Relaxed crystal structures

Y5Si4 (Pnma), relaxed in LDA:
{"group": "Pnma", "cell": {"a": 7.302, "b": 14.33, "c": 7.56}, "sites": [["Y", "4c", 0.3524, 0.25, -0.0113], ["Y", "8d", 0.1819, 0.123, 0.3204], ["Y", "8d", 0.0286, 0.0982, 0.8169], ["Si", "4c", 0.9788, 0.25, 0.1025], ["Si", "4c", 0.2353, 0.25, 0.6268], ["Si", "8d", 0.1461, 0.9598, 0.5285]]}
